Relaxed point defects in HfGe2O6 (Pbcn)

Each is one defect in a periodic cell, named by the atoms that it adds and removes. Nearby atoms may have rearranged, and its site needn't be the most stable one. Unless it was free, the lattice is the bulk crystal's, which may come from another functional.

One O vacancy (Ge32Hf16O95, charge +2), loosely relaxed in r2SCAN:
143
Lattice="0 -10.4756 0 0 -5.2378 9.8947 -13.6885 0 0" pbc="T T T"
O -8.081 -10.098 0.127
O -12.475 -7.494 0.134
O -8.075 -4.855 0.124
O -12.469 -2.241 0.159
O -5.711 -8.317 0.345
O -1.12 -5.732 0.327
O -5.708 -3.083 0.345
O -1.125 -0.476 0.381
O -10.417 -8.5 0.777
O -10.125 -5.87 0.763
O -10.412 -3.266 0.787
O -10.143 -0.641 0.788
Ge -4.524 -9.611 0.883
Ge -2.325 -7.015 0.879
Ge -4.533 -4.392 0.885
Ge -2.362 -1.764 0.862
Hf -6.848 -6.728 1.233
Hf -0.009 -4.131 1.217
Hf -6.842 -1.487 1.238
Hf -0.006 -9.349 1.258
Ge -11.357 -6.967 1.537
Ge -9.171 -9.607 1.572
Ge -9.157 -4.352 1.587
Ge -11.356 -1.753 1.616
O -3.563 -11.138 1.694
O -3.26 -8.536 1.694
O -3.557 -5.915 1.694
O -3.293 -3.293 1.687
O -7.999 -8.314 2.139
O -12.556 -5.719 2.127
O -7.971 -3.063 2.132
O -12.547 -10.951 2.276
O -5.614 -10.103 2.347
O -1.197 -7.528 2.338
O -5.605 -4.871 2.347
O -1.248 -2.325 2.29
O -8.102 -10.837 2.605
O -8.051 -5.579 2.602
O -12.471 -3.021 2.598
O -12.404 -8.255 2.653
O -5.713 -7.404 2.812
O -1.143 -4.811 2.804
O -5.699 -2.158 2.815
O -1.104 -10.046 2.862
O -10.338 -7.088 3.195
O -10.158 -9.806 3.28
O -10.103 -4.546 3.261
Ge -2.362 -3.538 3.343
O -10.397 -1.961 3.25
Ge -4.515 -11.341 3.357
Ge -2.327 -8.739 3.361
Ge -4.524 -6.12 3.355
Hf -0.142 -11.787 3.619
Hf -6.845 -8.981 3.707
Hf -0.009 -6.375 3.7
Hf -6.826 -3.737 3.703
Ge -11.12 -8.479 4.016
O -3.232 -12.426 4.142
Ge -9.162 -11.351 4.075
Ge -9.116 -6.022 4.077
Ge -11.36 -3.474 4.064
O -3.553 -9.832 4.174
O -3.262 -7.21 4.157
O -3.571 -4.604 4.173
O -7.975 -12.633 4.614
O -7.99 -7.375 4.608
O -12.553 -4.78 4.614
O -5.608 -10.858 4.817
O -1.217 -8.259 4.829
O -5.615 -5.622 4.818
O -1.221 -3.013 4.786
O -12.44 -12.642 5.012
O -8.079 -10.097 5.072
O -12.442 -7.622 5.067
O -8.065 -4.831 5.098
O -1.022 -10.943 5.279
O -5.709 -8.322 5.287
O -1.13 -5.725 5.29
O -5.692 -3.079 5.284
O -10.157 -11.103 5.707
O -10.385 -8.508 5.735
O -10.136 -5.893 5.722
O -10.432 -3.269 5.739
Ge -2.318 -12.237 5.824
Ge -4.526 -9.619 5.826
Ge -2.348 -6.995 5.824
Ge -4.523 -4.38 5.834
Hf -6.831 -11.974 6.186
Hf -6.842 -6.728 6.192
Hf -0.021 -4.13 6.191
Hf -0.138 -9.311 6.334
Ge -11.366 -12.223 6.522
Ge -9.146 -9.624 6.549
O -3.26 -13.767 6.626
O -3.542 -11.133 6.629
O -3.279 -8.522 6.636
Ge -11.352 -6.993 6.57
O -3.568 -5.899 6.643
Ge -9.18 -4.361 6.554
O -12.581 -10.877 6.975
O -7.988 -13.549 7.09
O -7.973 -8.322 7.083
O -12.566 -5.718 7.071
O -1.222 -12.717 7.276
O -5.605 -10.114 7.291
O -1.231 -7.512 7.284
O -5.623 -4.862 7.288
O -12.48 -13.441 7.542
O -8.078 -10.864 7.543
O -12.467 -8.222 7.573
O -8.09 -5.613 7.55
O -5.698 -12.645 7.76
O -1.191 -10.016 7.802
O -5.704 -7.397 7.764
O -1.137 -4.79 7.773
O -10.445 -12.409 8.203
O -10.124 -9.808 8.193
O -10.417 -7.193 8.216
O -10.138 -4.576 8.203
Ge -2.335 -13.963 8.303
Ge -4.516 -11.351 8.303
Ge -2.395 -8.697 8.325
Ge -4.537 -6.086 8.301
Hf -6.849 -14.219 8.661
Hf -13.669 -11.626 8.651
Hf -6.837 -8.984 8.664
Hf -0.003 -6.371 8.68
Ge -11.368 -13.959 9.005
Ge -9.171 -11.334 9.007
Ge -11.347 -8.714 9.028
Ge -9.169 -6.099 9.019
O -3.57 -15.059 9.113
O -3.268 -12.442 9.106
O -3.581 -9.826 9.12
O -3.294 -7.188 9.107
O -12.554 -10.024 9.526
O -12.552 -15.256 9.58
O -7.991 -12.63 9.556
O -7.982 -7.391 9.558
O -1.249 -8.233 9.75
O -1.226 -13.489 9.762
O -5.618 -10.86 9.763
O -5.619 -5.609 9.766

One O vacancy (Ge32Hf16O95, charge +1, atomic moments summing to 0.7 μB), loosely relaxed in r2SCAN:
143
Lattice="0 -10.4756 0 0 -5.2378 9.8947 -13.6885 0 0" pbc="T T T"
O -8.078 -10.098 0.129
O -12.463 -7.481 0.132
O -8.075 -4.866 0.135
O -12.463 -2.238 0.162
O -5.71 -8.32 0.339
O -1.123 -5.72 0.315
O -5.703 -3.086 0.339
O -1.127 -0.477 0.367
O -10.42 -8.515 0.79
O -10.123 -5.898 0.791
O -10.412 -3.279 0.794
O -10.127 -0.654 0.79
Ge -4.521 -9.613 0.879
Ge -2.325 -7.003 0.874
Ge -4.526 -4.391 0.879
Ge -2.353 -1.766 0.856
Hf -0.01 -9.338 1.244
Hf -6.849 -6.729 1.235
Hf 0.001 -4.127 1.222
Hf -6.837 -1.497 1.24
Ge -9.167 -9.613 1.587
Ge -11.356 -7 1.595
Ge -9.17 -4.378 1.6
Ge -11.349 -1.755 1.616
O -3.56 -11.142 1.687
O -3.267 -8.532 1.686
O -3.563 -5.908 1.688
O -3.287 -3.291 1.683
O -7.983 -8.317 2.132
O -12.554 -5.709 2.131
O -7.973 -3.088 2.136
O -12.535 -10.941 2.247
O -5.603 -10.102 2.346
O -1.225 -7.5 2.338
O -5.616 -4.875 2.341
O -1.243 -2.301 2.301
O -8.057 -10.851 2.604
O -12.479 -8.235 2.625
O -8.079 -5.619 2.61
O -12.469 -3.01 2.6
O -1.109 -10.036 2.845
O -5.71 -7.403 2.811
O -1.141 -4.796 2.802
O -5.697 -2.165 2.815
O -10.382 -1.979 3.245
O -10.098 -9.826 3.254
O -10.427 -7.198 3.277
O -10.13 -4.586 3.261
Ge -2.352 -3.524 3.344
Ge -4.513 -11.344 3.352
Ge -2.328 -8.729 3.352
Ge -4.525 -6.114 3.353
Hf -0.112 -11.746 3.624
Hf -6.846 -8.989 3.708
Hf -13.683 -6.372 3.709
Hf -6.842 -3.755 3.714
O -3.235 -12.424 4.145
Ge -9.157 -11.34 4.06
Ge -11.325 -8.707 4.085
Ge -9.173 -6.096 4.074
Ge -11.358 -3.472 4.064
O -3.551 -9.828 4.166
O -3.27 -7.206 4.157
O -3.575 -4.592 4.165
O -7.978 -12.635 4.61
O -7.988 -7.396 4.611
O -12.561 -4.758 4.618
O -5.602 -10.86 4.816
O -1.22 -8.252 4.815
O -5.616 -5.618 4.816
O -1.215 -2.997 4.787
O -12.427 -12.627 5.01
O -8.067 -10.102 5.084
O -12.495 -7.501 5.124
O -8.08 -4.859 5.083
O -1.025 -10.937 5.274
O -5.707 -8.322 5.283
O -1.142 -5.705 5.284
O -5.7 -3.081 5.285
O -10.138 -11.105 5.709
O -10.134 -5.884 5.735
O -10.427 -3.267 5.735
Ge -2.306 -12.223 5.822
Ge -4.519 -9.615 5.821
O -10.4 -8.491 5.772
Ge -2.34 -6.99 5.819
Ge -4.52 -4.375 5.832
Hf -6.841 -11.965 6.183
Hf -6.847 -6.728 6.185
Hf -0.02 -4.124 6.198
Hf -0.062 -9.292 6.271
Ge -11.356 -12.216 6.518
Ge -9.16 -9.61 6.548
Ge -9.178 -4.368 6.543
O -3.259 -13.759 6.622
O -3.538 -11.127 6.627
O -3.276 -8.515 6.63
Ge -11.358 -6.981 6.561
O -3.569 -5.896 6.637
O -12.557 -10.878 6.991
O -7.985 -13.552 7.08
O -7.971 -8.319 7.086
O -12.555 -5.688 7.095
O -1.22 -12.713 7.279
O -5.602 -10.107 7.287
O -1.223 -7.497 7.273
O -5.619 -4.858 7.289
O -12.472 -13.434 7.54
O -8.078 -10.855 7.552
O -12.469 -8.209 7.589
O -8.083 -5.611 7.554
O -5.701 -12.637 7.754
O -1.149 -9.996 7.762
O -5.708 -7.394 7.759
O -1.141 -4.785 7.773
O -10.433 -12.411 8.2
O -10.118 -9.807 8.212
O -10.418 -7.184 8.222
O -10.128 -4.566 8.207
Ge -2.336 -13.957 8.299
Ge -4.514 -11.345 8.297
Ge -2.363 -8.705 8.306
Ge -4.531 -6.092 8.297
Hf -13.656 -11.606 8.643
Hf -6.85 -14.22 8.657
Hf -6.841 -8.988 8.662
Hf -13.683 -6.371 8.675
Ge -11.363 -13.948 9.012
Ge -9.175 -11.334 9.017
Ge -11.346 -8.708 9.03
Ge -9.168 -6.097 9.021
O -3.57 -15.057 9.108
O -3.272 -12.439 9.103
O -3.568 -9.824 9.109
O -3.284 -7.192 9.097
O -12.549 -10.017 9.532
O -12.551 -15.248 9.577
O -7.988 -12.633 9.552
O -7.98 -7.395 9.558
O -1.24 -8.236 9.749
O -1.23 -13.482 9.76
O -5.614 -10.859 9.758
O -5.615 -5.615 9.765

One Hf vacancy (Ge32Hf15O96, charge -4), loosely relaxed in r2SCAN:
143
Lattice="0 -10.4756 0 0 -5.2378 9.8947 -13.6885 0 0" pbc="T T T"
O -8.054 -10.099 0.142
O -8.075 -4.872 0.129
O -12.465 -2.266 0.15
O -1.325 -0.488 0.242
O -5.715 -8.326 0.341
O -5.72 -3.098 0.347
O -1.139 -5.677 0.379
O -10.402 -8.528 0.793
O -10.106 -5.922 0.802
O -10.381 -3.285 0.761
O -10.056 -0.697 0.794
Ge -4.501 -9.62 0.872
Ge -2.266 -7.04 0.896
Ge -4.506 -4.396 0.88
Ge -2.344 -1.766 0.87
Hf -6.844 -6.73 1.236
Hf -0.001 -4.085 1.236
Hf -6.844 -1.487 1.236
Ge -9.189 -9.621 1.6
Ge -11.424 -7.041 1.577
Ge -9.183 -4.397 1.592
Ge -11.344 -1.767 1.603
O -3.634 -11.174 1.677
O -3.288 -8.528 1.68
O -3.584 -5.923 1.671
O -3.307 -3.286 1.712
O -7.974 -8.327 2.131
O -12.552 -5.679 2.094
O -7.969 -3.098 2.125
O -12.364 -10.966 2.23
O -5.634 -10.098 2.33
O -5.614 -4.87 2.343
O -1.223 -2.265 2.321
O -1.377 -7.343 2.484
O -8.061 -10.852 2.619
O -8.052 -5.614 2.614
O -12.398 -3.064 2.562
O -12.479 -8.114 2.671
O -5.717 -7.395 2.818
O -1.111 -4.749 2.825
O -5.723 -2.153 2.822
O -1.248 -10.088 2.853
O -10.088 -9.8 3.284
Ge -2.274 -8.749 3.322
O -10.366 -7.193 3.255
O -10.101 -4.581 3.267
O -10.332 -2.013 3.254
Ge -4.514 -11.329 3.354
Ge -4.489 -6.118 3.356
Ge -2.304 -3.479 3.354
Hf -0.023 -11.407 3.547
Hf -6.849 -8.997 3.708
Hf -13.651 -6.409 3.66
Hf -6.839 -3.76 3.709
Ge -11.393 -8.696 4.034
Ge -9.18 -11.341 4.074
Ge -9.175 -6.102 4.072
Ge -11.372 -3.47 4.057
O -3.279 -12.428 4.157
O -3.611 -9.799 4.153
O -3.337 -7.228 4.226
O -3.567 -4.576 4.157
O -7.966 -12.631 4.61
O -12.539 -9.976 4.647
O -7.967 -7.393 4.609
O -12.534 -4.785 4.586
O -5.634 -10.855 4.811
O -5.615 -5.61 4.811
O -1.266 -3.024 4.836
O -1.246 -8.267 4.854
O -12.454 -12.711 5.041
O -8.068 -10.106 5.092
O -12.462 -7.47 5.102
O -8.065 -4.866 5.086
O -1.112 -10.937 5.33
O -5.73 -8.33 5.296
O -1.13 -5.728 5.258
O -5.705 -3.086 5.285
O -10.121 -11.141 5.732
O -10.398 -8.503 5.722
O -10.395 -3.283 5.717
Ge -2.296 -12.224 5.82
Ge -4.508 -9.611 5.818
Ge -2.301 -7.007 5.833
O -10.105 -5.905 5.751
Ge -4.496 -4.373 5.829
Hf -6.849 -11.959 6.186
Hf -0.01 -9.361 6.206
Hf -6.84 -6.721 6.181
Hf -13.679 -4.122 6.162
Ge -11.388 -12.246 6.534
Ge -9.194 -9.611 6.539
Ge -11.393 -6.986 6.548
Ge -9.182 -4.373 6.549
O -3.291 -13.742 6.647
O -3.585 -11.144 6.617
O -3.569 -5.904 6.636
O -3.294 -8.521 6.651
O -12.578 -5.699 7.038
O -7.958 -13.569 7.071
O -12.56 -10.967 7.11
O -7.983 -8.325 7.083
O -1.227 -12.707 7.267
O -5.624 -10.103 7.281
O -1.236 -7.472 7.326
O -5.621 -4.868 7.276
O -12.443 -13.505 7.513
O -12.424 -8.262 7.532
O -8.075 -10.849 7.557
O -8.056 -5.618 7.557
O -1.15 -4.738 7.721
O -5.723 -12.63 7.759
O -1.155 -10.023 7.782
O -5.724 -7.393 7.758
O -10.352 -12.466 8.141
O -10.122 -9.813 8.212
O -10.41 -7.19 8.21
O -10.078 -4.56 8.215
Ge -2.295 -13.934 8.335
Ge -4.514 -11.34 8.296
Ge -2.316 -8.706 8.311
Ge -4.509 -6.103 8.294
Hf -6.841 -14.235 8.66
Hf -0.037 -11.646 8.709
Hf -6.851 -8.998 8.66
Hf -13.665 -6.171 8.821
Ge -11.417 -13.988 9.045
Ge -9.2 -11.357 9.012
Ge -11.385 -8.717 9.013
Ge -9.175 -6.093 9.014
O -3.6 -15.039 9.085
O -3.323 -12.431 9.113
O -3.587 -9.82 9.101
O -3.356 -7.252 9.114
O -12.443 -15.326 9.514
O -7.973 -12.635 9.55
O -12.576 -9.988 9.544
O -7.967 -7.392 9.546
O -1.211 -13.351 9.699
O -5.628 -5.614 9.748
O -5.637 -10.851 9.754
O -1.29 -8.3 9.806
O -12.312 -12.582 9.884

One Hf vacancy (Ge32Hf15O96, charge -3, atomic moments summing to 0.9 μB), loosely relaxed in r2SCAN:
143
Lattice="0 -10.4756 0 0 -5.2378 9.8947 -13.6885 0 0" pbc="T T T"
O -8.057 -10.097 0.141
O -8.076 -4.87 0.131
O -12.47 -2.266 0.155
O -5.712 -8.323 0.341
O -5.714 -3.095 0.346
O -1.321 -0.467 0.271
O -1.142 -5.665 0.373
O -10.414 -8.535 0.798
O -10.108 -5.922 0.802
O -10.394 -3.29 0.77
O -10.059 -0.696 0.793
Ge -4.505 -9.619 0.871
Ge -2.267 -7.034 0.89
Ge -4.508 -4.398 0.877
Ge -2.355 -1.773 0.88
Hf -6.844 -6.73 1.236
Hf 0 -4.084 1.236
Hf -6.844 -1.488 1.236
Ge -9.184 -9.62 1.601
Ge -11.422 -7.035 1.583
Ge -9.18 -4.399 1.595
Ge -11.334 -1.772 1.593
O -3.631 -11.173 1.679
O -3.275 -8.535 1.675
O -3.58 -5.924 1.67
O -3.294 -3.292 1.703
O -7.976 -8.323 2.131
O -12.547 -5.666 2.099
O -7.974 -3.095 2.126
O -12.373 -10.945 2.2
O -5.631 -10.096 2.332
O -5.612 -4.868 2.341
O -1.218 -2.265 2.317
O -1.363 -7.357 2.473
O -8.062 -10.851 2.618
O -8.055 -5.612 2.616
O -12.421 -3.029 2.589
O -12.481 -8.106 2.68
O -5.715 -7.395 2.816
O -1.109 -4.754 2.825
O -5.722 -2.155 2.82
O -1.262 -10.127 2.887
O -10.093 -9.799 3.281
Ge -2.295 -8.726 3.325
O -10.371 -7.188 3.261
O -10.105 -4.577 3.268
O -10.352 -1.997 3.257
Ge -4.519 -11.333 3.352
Ge -4.495 -6.113 3.353
Ge -2.305 -3.486 3.353
Hf -13.654 -11.482 3.57
Hf -6.849 -8.993 3.709
Hf -13.648 -6.405 3.664
Hf -6.842 -3.758 3.709
Ge -11.386 -8.691 4.037
O -3.278 -12.433 4.15
Ge -9.178 -11.337 4.074
O -3.598 -9.803 4.148
Ge -9.173 -6.1 4.076
Ge -11.367 -3.475 4.067
O -3.333 -7.225 4.217
O -3.563 -4.58 4.157
O -7.971 -12.631 4.609
O -12.539 -9.985 4.627
O -7.969 -7.393 4.612
O -12.535 -4.782 4.606
O -5.627 -10.853 4.81
O -1.25 -8.274 4.848
O -5.615 -5.61 4.81
O -1.257 -3.023 4.827
O -12.454 -12.705 5.048
O -8.068 -10.105 5.091
O -12.471 -7.474 5.12
O -8.07 -4.865 5.088
O -1.11 -10.941 5.286
O -5.724 -8.328 5.293
O -1.124 -5.73 5.267
O -5.705 -3.085 5.283
O -10.123 -11.137 5.733
O -10.404 -8.503 5.728
O -10.397 -3.277 5.722
Ge -2.305 -12.227 5.808
Ge -4.508 -9.61 5.817
Ge -2.309 -7.005 5.828
O -10.114 -5.9 5.754
Ge -4.5 -4.372 5.827
Hf -6.85 -11.96 6.184
Hf -13.683 -9.356 6.196
Hf -6.839 -6.722 6.182
Hf -0.006 -4.118 6.172
Ge -11.38 -12.244 6.54
Ge -9.19 -9.61 6.541
O -3.285 -13.742 6.641
O -3.575 -11.14 6.613
O -3.291 -8.517 6.646
Ge -11.385 -6.988 6.559
O -3.567 -5.901 6.635
Ge -9.182 -4.373 6.551
O -7.964 -13.567 7.074
O -12.566 -10.968 7.1
O -7.983 -8.324 7.084
O -12.579 -5.702 7.082
O -1.219 -12.711 7.248
O -5.619 -10.102 7.279
O -1.235 -7.468 7.319
O -5.621 -4.867 7.276
O -12.44 -13.511 7.52
O -12.434 -8.26 7.542
O -8.075 -10.849 7.557
O -8.063 -5.616 7.557
O -1.151 -4.746 7.741
O -5.721 -12.63 7.756
O -1.153 -10.019 7.762
O -5.718 -7.393 7.759
O -10.356 -12.464 8.15
O -10.126 -9.816 8.212
O -10.411 -7.194 8.217
O -10.091 -4.565 8.22
Ge -2.303 -13.929 8.332
Ge -4.516 -11.339 8.292
Ge -2.321 -8.712 8.301
Ge -4.511 -6.1 8.294
Hf -6.841 -14.232 8.659
Hf -0.04 -11.643 8.705
Hf -6.847 -8.997 8.659
Hf -0.03 -6.243 8.798
Ge -11.398 -13.968 9.044
Ge -9.194 -11.353 9.014
Ge -11.384 -8.723 9.015
Ge -9.171 -6.096 9.016
O -3.596 -15.038 9.087
O -3.318 -12.427 9.107
O -3.583 -9.817 9.099
O -3.337 -7.237 9.111
O -12.436 -15.361 9.492
O -12.579 -9.993 9.543
O -7.967 -7.394 9.547
O -7.974 -12.635 9.551
O -1.207 -13.344 9.69
O -5.627 -5.613 9.75
O -5.634 -10.849 9.751
O -1.268 -8.267 9.78
O -12.325 -12.594 9.894

One Ge vacancy (Ge31Hf16O96, charge -4), loosely relaxed in r2SCAN:
143
Lattice="0 -10.4756 0 0 -5.2378 9.8947 -13.6885 0 0" pbc="T T T"
O -8.082 -10.098 0.145
O -12.402 -7.41 0.052
O -8.043 -4.865 0.147
O -12.464 -2.24 0.159
O -5.706 -8.327 0.321
O -1.141 -5.707 0.329
O -5.706 -3.093 0.325
O -1.15 -0.493 0.292
O -10.403 -8.52 0.766
O -10.104 -5.901 0.778
O -10.416 -3.282 0.803
O -10.104 -0.685 0.794
Ge -4.509 -9.618 0.873
Ge -2.319 -6.995 0.893
Ge -4.51 -4.377 0.869
Ge -2.314 -1.77 0.863
Hf -6.851 -6.721 1.243
Hf -6.85 -1.48 1.235
Hf -13.626 -9.332 1.288
Hf -13.679 -4.113 1.268
Ge -9.205 -9.608 1.648
Ge -9.18 -4.389 1.589
Ge -11.365 -1.743 1.613
O -3.57 -11.154 1.677
O -3.302 -8.516 1.687
Ge -11.353 -7.041 1.659
O -3.58 -5.901 1.681
O -3.291 -3.29 1.691
O -12.585 -10.954 2.087
O -7.943 -8.312 2.102
O -12.524 -5.65 2.114
O -7.978 -3.075 2.111
O -5.58 -10.083 2.347
O -5.611 -4.852 2.344
O -1.247 -2.257 2.334
O -1.33 -7.422 2.41
O -12.623 -8.112 2.497
O -7.939 -10.859 2.626
O -8.039 -5.588 2.617
O -12.464 -2.989 2.621
O -1.177 -10.004 2.779
O -5.711 -7.386 2.809
O -1.127 -4.779 2.814
O -5.705 -2.162 2.804
O -10.036 -9.852 3.218
O -10.384 -7.133 3.185
Ge -4.514 -11.346 3.349
O -10.07 -4.527 3.268
Ge -2.306 -3.496 3.349
O -10.425 -1.965 3.266
Ge -2.34 -8.716 3.363
Ge -4.519 -6.096 3.357
Hf -6.882 -9.011 3.701
Hf -13.545 -6.491 3.707
Hf -6.886 -3.746 3.706
Hf -13.658 -11.58 3.751
Ge -9.212 -11.257 4.035
Ge -9.211 -6.151 4.036
Ge -11.351 -3.49 4.056
O -3.294 -12.455 4.163
O -3.583 -9.826 4.16
O -3.325 -7.209 4.191
O -3.573 -4.577 4.162
O -8.007 -12.619 4.584
O -12.621 -10.181 4.567
O -7.97 -7.407 4.594
O -12.504 -4.82 4.587
O -5.614 -10.87 4.821
O -1.29 -8.281 4.849
O -5.616 -5.618 4.822
O -1.251 -3.029 4.843
O -12.472 -12.791 5.105
O -8.043 -10.104 5.127
O -8.062 -4.89 5.087
O -12.651 -7.483 5.22
O -1.196 -10.952 5.268
O -5.72 -8.334 5.275
O -1.125 -5.721 5.252
O -5.732 -3.088 5.28
O -10.112 -5.915 5.726
O -10.401 -3.297 5.725
Ge -2.328 -12.239 5.829
O -10.078 -11.167 5.752
Ge -4.519 -9.613 5.826
Ge -2.304 -6.99 5.827
Ge -4.525 -4.37 5.826
O -10.465 -8.538 5.885
Hf -13.496 -9.333 6.022
Hf -6.906 -11.945 6.165
Hf -6.864 -6.73 6.171
Hf -13.645 -4.156 6.151
Ge -11.339 -12.243 6.526
Ge -9.219 -9.571 6.545
Ge -11.377 -7.073 6.466
Ge -9.184 -4.407 6.53
O -3.291 -13.75 6.647
O -3.583 -11.145 6.636
O -3.296 -8.514 6.643
O -3.573 -5.891 6.629
O -7.987 -13.569 7.066
O -12.488 -10.935 7.086
O -7.957 -8.307 7.086
O -12.509 -5.683 7.09
O -1.249 -12.686 7.318
O -5.612 -10.084 7.297
O -5.612 -4.847 7.299
O -1.307 -7.378 7.359
O -12.445 -13.473 7.531
O -8.069 -10.827 7.575
O -12.504 -8.199 7.622
O -8.067 -5.613 7.566
O -5.734 -12.614 7.745
O -1.076 -9.969 7.703
O -5.712 -7.38 7.748
O -1.111 -4.74 7.743
O -10.368 -12.448 8.177
O -10.43 -7.175 8.246
O -10.109 -4.566 8.209
Ge -2.299 -13.949 8.313
Ge -4.519 -11.344 8.293
O -10.101 -9.807 8.271
Ge -2.283 -8.734 8.272
Ge -4.504 -6.108 8.295
Hf -13.667 -11.554 8.636
Hf -6.857 -8.989 8.65
Hf -13.648 -6.369 8.645
Hf -6.867 -14.226 8.659
Ge -11.358 -13.929 9.01
Ge -9.183 -11.329 9.024
Ge -11.368 -8.698 9.023
Ge -9.189 -6.098 9.029
O -3.557 -15.058 9.102
O -3.289 -12.447 9.117
O -3.552 -9.83 9.095
O -3.315 -7.227 9.126
O -12.544 -15.227 9.549
O -7.968 -12.623 9.543
O -7.972 -7.391 9.549
O -12.559 -9.991 9.559
O -1.232 -13.477 9.801
O -5.603 -10.864 9.764
O -1.244 -8.272 9.775
O -5.612 -5.613 9.758

One Ge vacancy (Ge31Hf16O96, charge -3, atomic moments summing to 0.8 μB), loosely relaxed in r2SCAN:
143
Lattice="0 -10.4756 0 0 -5.2378 9.8947 -13.6885 0 0" pbc="T T T"
O -8.087 -10.095 0.143
O -12.42 -7.435 0.077
O -8.047 -4.865 0.149
O -12.465 -2.244 0.174
O -5.706 -8.327 0.32
O -1.134 -5.718 0.312
O -5.698 -3.093 0.324
O -1.137 -0.493 0.309
O -10.409 -8.524 0.773
O -10.11 -5.902 0.781
O -10.419 -3.282 0.81
O -10.111 -0.68 0.792
Ge -4.513 -9.616 0.872
Ge -2.323 -6.998 0.885
Ge -4.514 -4.382 0.87
Ge -2.324 -1.766 0.851
Hf -6.855 -6.723 1.241
Hf -6.847 -1.485 1.238
Hf -13.634 -9.32 1.278
Hf -13.677 -4.129 1.253
Ge -9.18 -4.391 1.596
Ge -11.358 -1.743 1.621
O -3.562 -11.149 1.677
Ge -9.201 -9.614 1.651
O -3.293 -8.52 1.684
Ge -11.34 -7.052 1.669
O -3.574 -5.901 1.681
O -3.287 -3.288 1.684
O -12.58 -10.951 2.135
O -7.95 -8.311 2.105
O -12.533 -5.673 2.114
O -7.978 -3.077 2.115
O -5.609 -4.854 2.345
O -1.253 -2.258 2.327
O -5.572 -10.081 2.35
O -1.313 -7.439 2.395
O -12.611 -8.137 2.545
O -7.932 -10.857 2.625
O -8.043 -5.589 2.62
O -12.48 -2.99 2.622
O -1.152 -10.012 2.8
O -5.711 -7.387 2.804
O -1.131 -4.782 2.799
O -5.697 -2.164 2.803
O -10.042 -9.86 3.218
O -10.396 -7.133 3.202
Ge -4.512 -11.347 3.349
O -10.081 -4.531 3.267
Ge -2.322 -3.513 3.344
O -10.418 -1.972 3.261
Ge -2.344 -8.722 3.355
Ge -4.525 -6.101 3.355
Hf -0.041 -11.649 3.691
Hf -6.88 -9.007 3.7
Hf -13.557 -6.482 3.708
Hf -6.884 -3.745 3.707
Ge -9.205 -11.259 4.032
Ge -9.212 -6.149 4.04
Ge -11.349 -3.48 4.056
O -3.275 -12.451 4.157
O -3.569 -9.833 4.164
O -3.315 -7.21 4.178
O -3.575 -4.584 4.163
O -8.008 -12.618 4.585
O -12.564 -10.153 4.594
O -7.975 -7.406 4.597
O -12.511 -4.807 4.594
O -5.607 -10.872 4.822
O -1.287 -8.284 4.839
O -5.615 -5.618 4.823
O -1.232 -3.016 4.814
O -12.461 -12.731 5.07
O -8.04 -10.105 5.126
O -8.068 -4.887 5.085
O -12.665 -7.513 5.246
O -1.127 -5.722 5.25
O -1.139 -10.962 5.271
O -5.715 -8.334 5.271
O -5.728 -3.086 5.278
O -10.081 -11.155 5.746
O -10.122 -5.904 5.723
O -10.414 -3.289 5.728
Ge -2.318 -12.233 5.827
Ge -4.52 -9.613 5.823
Ge -2.318 -6.984 5.817
Ge -4.528 -4.366 5.827
O -10.455 -8.525 5.892
Hf -13.579 -9.258 6.122
Hf -6.903 -11.946 6.165
Hf -6.864 -6.734 6.173
Hf -13.658 -4.158 6.159
Ge -11.335 -12.232 6.52
Ge -9.213 -9.568 6.545
Ge -11.358 -7.071 6.478
Ge -9.186 -4.401 6.53
O -3.277 -13.752 6.636
O -3.566 -11.137 6.634
O -3.292 -8.509 6.638
O -3.57 -5.887 6.63
O -12.515 -10.909 7.025
O -7.995 -13.562 7.067
O -7.953 -8.309 7.087
O -12.511 -5.688 7.086
O -1.24 -12.695 7.309
O -5.607 -10.086 7.295
O -1.269 -7.423 7.319
O -5.613 -4.844 7.299
O -12.451 -13.455 7.527
O -8.073 -10.823 7.573
O -12.509 -8.193 7.644
O -8.073 -5.611 7.563
O -5.731 -12.615 7.74
O -1.091 -9.965 7.712
O -5.707 -7.379 7.747
O -1.116 -4.756 7.746
O -10.391 -12.432 8.184
O -10.115 -4.564 8.206
Ge -2.306 -13.954 8.309
Ge -4.521 -11.346 8.29
O -10.106 -9.809 8.267
Ge -2.307 -8.726 8.279
O -10.433 -7.173 8.253
Ge -4.512 -6.1 8.293
Hf -13.655 -11.565 8.628
Hf -6.871 -14.219 8.657
Hf -6.854 -8.987 8.653
Hf -13.642 -6.369 8.653
Ge -11.356 -13.93 9.012
Ge -9.185 -11.323 9.027
Ge -11.353 -8.697 9.036
Ge -9.187 -6.096 9.031
O -3.557 -15.06 9.102
O -3.286 -12.447 9.109
O -3.553 -9.83 9.096
O -3.301 -7.215 9.109
O -7.978 -12.623 9.542
O -12.552 -10.005 9.544
O -12.542 -15.232 9.559
O -7.973 -7.39 9.552
O -1.233 -13.484 9.793
O -5.604 -10.864 9.763
O -1.244 -8.267 9.767
O -5.611 -5.615 9.761
